Relaxed structures from a DFT study of interstitial H in amorphous In-Ga-Zn oxide (In:Ga:Zn = 3:1:1)

They can include metastable forms and reference structures, such as a clean host or a free molecule. Learned potentials proposed many of the starting structures, and made any amorphous part.

A periodic cell (Ga14HIn42O98Zn14, charge -1), relaxed in HSE06:
169
Lattice="13.0419 0 0 0 13.0419 0 0 0 13.0419" pbc="T T T"
O 2.731 12.016 0
O 3.061 4.228 0.113
O 12.899 11.943 0.063
In 7.941 12.503 0.181
O 1.612 6.865 0.293
In 6.827 9.617 0.393
O 9.944 12.187 0.446
O 9.056 9.485 0.747
In 5.025 4.532 0.798
O 5.044 6.597 0.849
O 11.34 1.456 0.856
O 7.579 4.562 0.936
In 3.356 8.032 0.914
O 11.334 4.536 0.995
O 6.225 11.577 1.039
O 5.796 2.617 1.054
In 12.817 6.138 1.061
O 1.405 2.311 1.242
Ga 9.496 4.89 1.327
In 1.627 10.86 1.434
O 3.982 0.707 1.688
O 8.086 1.016 1.785
In 12.517 2.917 1.773
In 7.04 6.813 1.919
Ga 7.491 2.86 1.962
Zn 2.308 3.956 2.005
O 3.496 9.921 1.98
O 9.244 6.599 2.057
In 9.958 10.74 2.09
O 6.68 8.793 2.387
In 4.676 11.765 2.412
Zn 2.099 0.893 2.47
O 9.29 3.385 2.48
O 0.591 4.684 2.505
In 10.053 1.224 2.579
O 4.049 4.198 2.717
O 12.341 7.109 2.897
O 3.127 7.315 2.871
O 0.191 10.624 2.887
In 4.724 2.073 3.212
O 2.661 12.042 3.156
O 10.855 12.366 3.249
O 8.291 11.361 3.342
In 12.936 12.736 3.292
Zn 10.357 7.463 3.421
O 10.575 9.386 3.537
Zn 7.452 0.165 3.582
O 11.598 2.361 3.605
O 6.626 2.758 3.621
O 6.29 5.84 3.601
O 5.569 0.125 3.784
Ga 0.029 5.777 3.926
In 3.568 9.094 3.883
O 2.84 1.888 3.988
In 4.201 5.911 3.998
H 2.623 12.068 4.134
In 7.133 9.798 4.16
O 5.107 10.501 4.237
Zn 10.358 3.749 4.42
In 12.437 9.559 4.44
O 9.018 0.817 4.612
O 11.6 5.203 4.835
In 6.687 4.29 5.014
O 1.496 5.75 5.094
In 9.822 11.884 5.142
O 2.018 9.615 5.226
Zn 12.352 1.914 5.422
O 8.693 3.998 5.374
O 9.66 7.343 5.408
O 3.817 7.536 5.391
Zn 5.002 12.114 5.399
O 0.343 0.202 5.576
O 4.697 4.54 5.561
O 12.828 7.942 5.649
O 6.779 8.42 5.686
O 11.696 11.053 5.806
O 3.107 12.385 5.813
In 2.305 1.279 5.904
O 8.465 10.505 5.915
O 0.899 2.819 5.987
In 1.825 7.652 6.085
Zn 8.745 5.789 6.155
O 10.886 2.62 6.415
Ga 1.139 4.526 6.435
In 11.397 6.659 6.41
In 8.951 1.828 6.501
Zn 5.075 8.525 6.476
Zn 8.568 8.649 6.485
Ga 2.63 10.788 6.56
O 6.276 12.769 6.617
O 4.082 2.027 6.836
Ga 12.844 12.03 6.887
O 6.975 2.456 6.989
O 7.059 5.543 7.083
Ga 4.148 3.876 7.161
O 4.236 10.201 7.222
O 9.358 12.863 7.222
Zn 7.702 11.671 7.29
Ga 5.646 1.216 7.423
O 12.776 5.225 7.445
O 10.058 5.488 7.591
O 1.127 10.915 7.589
O 2.463 4.368 7.678
O 1.752 7.329 8.099
In 11.19 3.735 8.196
O 4.706 7.701 8.267
O 8.415 8.085 8.355
O 12.21 12.886 8.382
In 7.346 3.95 8.464
O 11.448 7.794 8.502
O 9.249 2.83 8.649
In 6.623 6.974 8.591
O 5.192 4.114 8.653
O 1.825 1.166 8.782
O 6.908 10.874 8.898
Zn 1.613 3.114 8.961
In 13.014 6.5 9.072
O 5.289 0.804 9.183
In 4.955 9.891 9.196
In 10.29 12.571 9.172
O 12.693 2.754 9.278
O 9.988 10.534 9.336
In 9.717 6.596 9.363
Ga 3.097 7.549 9.361
Zn 1.309 10.304 9.453
Ga 0.007 0.948 9.707
Ga 11.159 9.205 9.723
O 7.857 5.657 9.837
In 3.346 0.22 9.862
O 3.003 9.327 9.916
O 8.543 0.297 10.047
O 11.351 5.303 9.956
In 8.173 9.585 10.093
O 6.342 8.416 10.214
Ga 8.713 2.08 10.314
In 6.567 12.452 10.327
O 7.068 3.002 10.4
O 12.792 9.552 10.41
O 1.765 11.924 10.382
In 4.766 3.431 10.54
O 2.6 3.837 10.506
O 4.588 11.559 10.526
O 1.093 6.966 10.643
O 11.429 0.298 10.848
O 3.78 6.615 10.797
O 9.828 8.261 10.78
O 0.835 1.134 11.454
O 3.836 1.691 11.473
O 9.543 3.112 11.585
In 2.174 5.564 11.742
O 7.525 10.855 11.7
In 11.278 4.317 11.802
In 7.835 4.567 11.754
O 5.712 4.873 11.801
In 5.553 7.179 11.813
Zn 3.511 10.434 11.883
O 6.698 0.587 12.045
In 0.421 8.391 12.033
Ga 1.24 12.459 12.042
In 1.847 2.715 12.225
O 0.298 4.35 12.294
O 9.573 5.617 12.466
O 4.789 9.041 12.639
Ga 11.431 0.009 12.706
O 7.403 7.536 12.867
O 11.799 7.551 12.929
In 9.647 7.72 12.905
O 1.898 9.479 12.891
In 4.992 0.966 13.035
